Relaxed structures from a DFT study of Ir(CO) adsorbed on Ir(211)

They can include metastable forms and reference structures, such as a clean host or a free molecule. Learned potentials proposed many of the starting structures, and made any amorphous part.

A slab (CIr73O), relaxed in rev-vdW-DF2 with the first 36 atoms held:
75
Lattice="10.5678 0 0 -2.1136 10.3543 0 0 0 25" pbc="T T F"
Ir 9.511 0.863 6
Ir 7.397 2.589 6
Ir 5.284 4.314 6
Ir 3.17 6.04 6
Ir 1.057 7.766 6
Ir -1.057 9.492 6
Ir 3.523 0 6.788
Ir 1.409 1.726 6.788
Ir -0.705 3.451 6.788
Ir 7.75 5.177 6.788
Ir 5.636 6.903 6.788
Ir 3.523 8.629 6.788
Ir 5.988 0.863 7.575
Ir 3.875 2.589 7.575
Ir 1.761 4.314 7.575
Ir -0.352 6.04 7.575
Ir 8.102 7.766 7.575
Ir 5.988 9.492 7.575
Ir 0 0 8.363
Ir 8.454 1.726 8.363
Ir 6.341 3.451 8.363
Ir 4.227 5.177 8.363
Ir 2.114 6.903 8.363
Ir 0 8.629 8.363
Ir 2.466 0.863 9.151
Ir 0.352 2.589 9.151
Ir 8.806 4.314 9.151
Ir 6.693 6.04 9.151
Ir 4.579 7.766 9.151
Ir 2.466 9.492 9.151
Ir 7.045 0 9.938
Ir 4.932 1.726 9.938
Ir 2.818 3.451 9.938
Ir 0.705 5.177 9.938
Ir -1.409 6.903 9.938
Ir 7.045 8.629 9.938
Ir 9.501 0.85 10.714
Ir 7.387 2.568 10.718
Ir 5.278 4.288 10.69
Ir 3.156 6.021 10.718
Ir 1.04 7.746 10.721
Ir -1.075 9.478 10.718
Ir 1.389 1.703 11.459
Ir 9.846 3.425 11.456
Ir 7.731 5.15 11.461
Ir 5.607 6.874 11.473
Ir 3.504 8.599 11.468
Ir 1.386 10.333 11.46
Ir 1.76 4.308 12.24
Ir 5.999 0.869 12.259
Ir 3.872 2.602 12.264
Ir -0.348 6.038 12.262
Ir 8.098 7.777 12.257
Ir 5.991 9.495 12.253
Ir 6.333 3.448 13.12
Ir 4.262 5.164 13.134
Ir 2.087 6.948 13.111
Ir -0.01 8.632 13.132
Ir -0.001 0.008 13.154
Ir 8.455 1.731 13.154
Ir 2.453 0.853 13.782
Ir 0.343 2.583 13.782
Ir 8.801 4.304 13.781
Ir 6.702 6.022 13.79
Ir 2.45 9.508 13.788
Ir 4.558 7.743 13.861
Ir 4.873 1.661 14.504
Ir 2.789 3.409 14.535
Ir 0.658 5.133 14.528
Ir 9.1 6.835 14.502
Ir 6.985 8.55 14.502
Ir 4.868 10.287 14.503
Ir 3.05 5.933 15.305
C 2.471 6.451 16.993
O 2.122 6.781 18.048

A slab (CIr73O), relaxed in rev-vdW-DF2 with the first 36 atoms held:
75
Lattice="10.5678 0 0 -2.1136 10.3543 0 0 0 25" pbc="T T F"
Ir 9.511 0.863 6
Ir 7.397 2.589 6
Ir 5.284 4.314 6
Ir 3.17 6.04 6
Ir 1.057 7.766 6
Ir -1.057 9.492 6
Ir 3.523 0 6.788
Ir 1.409 1.726 6.788
Ir -0.705 3.451 6.788
Ir 7.75 5.177 6.788
Ir 5.636 6.903 6.788
Ir 3.523 8.629 6.788
Ir 5.988 0.863 7.575
Ir 3.875 2.589 7.575
Ir 1.761 4.314 7.575
Ir -0.352 6.04 7.575
Ir 8.102 7.766 7.575
Ir 5.988 9.492 7.575
Ir 0 0 8.363
Ir 8.454 1.726 8.363
Ir 6.341 3.451 8.363
Ir 4.227 5.177 8.363
Ir 2.114 6.903 8.363
Ir 0 8.629 8.363
Ir 2.466 0.863 9.151
Ir 0.352 2.589 9.151
Ir 8.806 4.314 9.151
Ir 6.693 6.04 9.151
Ir 4.579 7.766 9.151
Ir 2.466 9.492 9.151
Ir 7.045 0 9.938
Ir 4.932 1.726 9.938
Ir 2.818 3.451 9.938
Ir 0.705 5.177 9.938
Ir -1.409 6.903 9.938
Ir 7.045 8.629 9.938
Ir 9.5 0.842 10.718
Ir 7.392 2.562 10.689
Ir 5.269 4.295 10.718
Ir 3.153 6.021 10.721
Ir 1.038 7.752 10.718
Ir -1.067 9.478 10.714
Ir 1.391 1.699 11.456
Ir 9.844 3.424 11.461
Ir 7.721 5.149 11.473
Ir 5.618 6.873 11.467
Ir 3.5 8.607 11.46
Ir 1.389 10.332 11.459
Ir 3.874 2.583 12.24
Ir 5.986 0.876 12.264
Ir 1.766 4.313 12.262
Ir -0.356 6.051 12.257
Ir 8.104 7.77 12.253
Ir 5.999 9.498 12.259
Ir 8.447 1.723 13.12
Ir 6.376 3.439 13.135
Ir 4.201 5.223 13.111
Ir 2.104 6.907 13.132
Ir 0.001 0.005 13.154
Ir -0.001 8.636 13.154
Ir 2.457 0.858 13.782
Ir 0.347 2.579 13.781
Ir 8.816 4.296 13.79
Ir 4.563 7.782 13.788
Ir 2.453 9.482 13.782
Ir 6.671 6.017 13.861
Ir 4.902 1.683 14.535
Ir 2.772 3.407 14.527
Ir 0.645 5.11 14.501
Ir 9.099 6.824 14.502
Ir 6.982 8.562 14.503
Ir 4.873 10.289 14.503
Ir 5.163 4.21 15.305
C 4.575 4.755 16.982
O 4.218 5.104 18.027

A slab (CIr73O), relaxed in rev-vdW-DF2 with the first 36 atoms held:
75
Lattice="10.5678 0 0 -2.1136 10.3543 0 0 0 25" pbc="T T F"
Ir 9.511 0.863 6
Ir 7.397 2.589 6
Ir 5.284 4.314 6
Ir 3.17 6.04 6
Ir 1.057 7.766 6
Ir -1.057 9.492 6
Ir 3.523 0 6.788
Ir 1.409 1.726 6.788
Ir -0.705 3.451 6.788
Ir 7.75 5.177 6.788
Ir 5.636 6.903 6.788
Ir 3.523 8.629 6.788
Ir 5.988 0.863 7.575
Ir 3.875 2.589 7.575
Ir 1.761 4.314 7.575
Ir -0.352 6.04 7.575
Ir 8.102 7.766 7.575
Ir 5.988 9.492 7.575
Ir 0 0 8.363
Ir 8.454 1.726 8.363
Ir 6.341 3.451 8.363
Ir 4.227 5.177 8.363
Ir 2.114 6.903 8.363
Ir 0 8.629 8.363
Ir 2.466 0.863 9.151
Ir 0.352 2.589 9.151
Ir 8.806 4.314 9.151
Ir 6.693 6.04 9.151
Ir 4.579 7.766 9.151
Ir 2.466 9.492 9.151
Ir 7.045 0 9.938
Ir 4.932 1.726 9.938
Ir 2.818 3.451 9.938
Ir 0.705 5.177 9.938
Ir -1.409 6.903 9.938
Ir 7.045 8.629 9.938
Ir 9.493 0.849 10.713
Ir 7.384 2.572 10.723
Ir 5.274 4.294 10.713
Ir 3.152 6.026 10.724
Ir 1.044 7.75 10.716
Ir -1.067 9.47 10.724
Ir 1.387 1.706 11.459
Ir 9.839 3.425 11.457
Ir 7.729 5.148 11.457
Ir 5.621 6.878 11.459
Ir 3.496 8.608 11.474
Ir 1.394 10.324 11.473
Ir -0.361 6.03 12.239
Ir 5.97 0.84 12.275
Ir 3.887 2.589 12.254
Ir 1.759 4.321 12.254
Ir 8.109 7.764 12.254
Ir 5.987 9.504 12.254
Ir 10.565 0.007 13.124
Ir 4.234 5.176 13.124
Ir 2.164 6.873 13.111
Ir -0.039 8.672 13.11
Ir 8.459 1.728 13.154
Ir 6.341 3.457 13.154
Ir 2.451 0.893 13.786
Ir 0.341 2.579 13.78
Ir 8.799 4.305 13.78
Ir 6.685 6.028 13.78
Ir 4.612 7.757 13.786
Ir 2.457 9.482 14.036
Ir 4.867 1.719 14.508
Ir 2.757 3.404 14.501
Ir 0.668 5.12 14.535
Ir 9.111 6.856 14.535
Ir 7.011 8.56 14.502
Ir 4.937 10.29 14.508
Ir 0.944 7.628 15.23
C 2.109 9.066 16.032
O 2.434 9.475 17.09

A slab (CIr73O), relaxed in rev-vdW-DF2 with the first 36 atoms held:
75
Lattice="10.5678 0 0 -2.1136 10.3543 0 0 0 25" pbc="T T F"
Ir 9.511 0.863 6
Ir 7.397 2.589 6
Ir 5.284 4.314 6
Ir 3.17 6.04 6
Ir 1.057 7.766 6
Ir -1.057 9.492 6
Ir 3.523 0 6.788
Ir 1.409 1.726 6.788
Ir -0.705 3.451 6.788
Ir 7.75 5.177 6.788
Ir 5.636 6.903 6.788
Ir 3.523 8.629 6.788
Ir 5.988 0.863 7.575
Ir 3.875 2.589 7.575
Ir 1.761 4.314 7.575
Ir -0.352 6.04 7.575
Ir 8.102 7.766 7.575
Ir 5.988 9.492 7.575
Ir 0 0 8.363
Ir 8.454 1.726 8.363
Ir 6.341 3.451 8.363
Ir 4.227 5.177 8.363
Ir 2.114 6.903 8.363
Ir 0 8.629 8.363
Ir 2.466 0.863 9.151
Ir 0.352 2.589 9.151
Ir 8.806 4.314 9.151
Ir 6.693 6.04 9.151
Ir 4.579 7.766 9.151
Ir 2.466 9.492 9.151
Ir 7.045 0 9.938
Ir 4.932 1.726 9.938
Ir 2.818 3.451 9.938
Ir 0.705 5.177 9.938
Ir -1.409 6.903 9.938
Ir 7.045 8.629 9.938
Ir 9.503 0.841 10.718
Ir 7.388 2.567 10.707
Ir 5.27 4.292 10.712
Ir 3.156 6.019 10.722
Ir 1.041 7.749 10.714
Ir -1.065 9.478 10.714
Ir 1.393 1.702 11.457
Ir 9.847 3.425 11.465
Ir 7.727 5.157 11.468
Ir 5.616 6.87 11.474
Ir 3.5 8.608 11.464
Ir 1.389 10.334 11.46
Ir 3.868 2.592 12.247
Ir 5.985 0.874 12.265
Ir 1.768 4.318 12.259
Ir -0.351 6.051 12.262
Ir 8.102 7.775 12.251
Ir 6.003 9.491 12.259
Ir 8.46 1.715 13.121
Ir 6.395 3.424 13.101
Ir 4.207 5.207 13.095
Ir 2.113 6.9 13.123
Ir 0.005 0.003 13.153
Ir 0.009 8.63 13.154
Ir 2.46 0.847 13.783
Ir 0.355 2.575 13.78
Ir 8.813 4.298 13.787
Ir 4.565 7.782 13.795
Ir 2.456 9.491 13.783
Ir 6.678 6.003 13.877
Ir 4.922 1.693 14.523
Ir 0.636 5.116 14.506
Ir 9.1 6.821 14.499
Ir 6.981 8.556 14.504
Ir 4.876 10.29 14.502
Ir 2.721 3.38 14.625
Ir 5.153 4.267 15.258
C 3.581 3.806 16.434
O 3.281 3.814 17.576
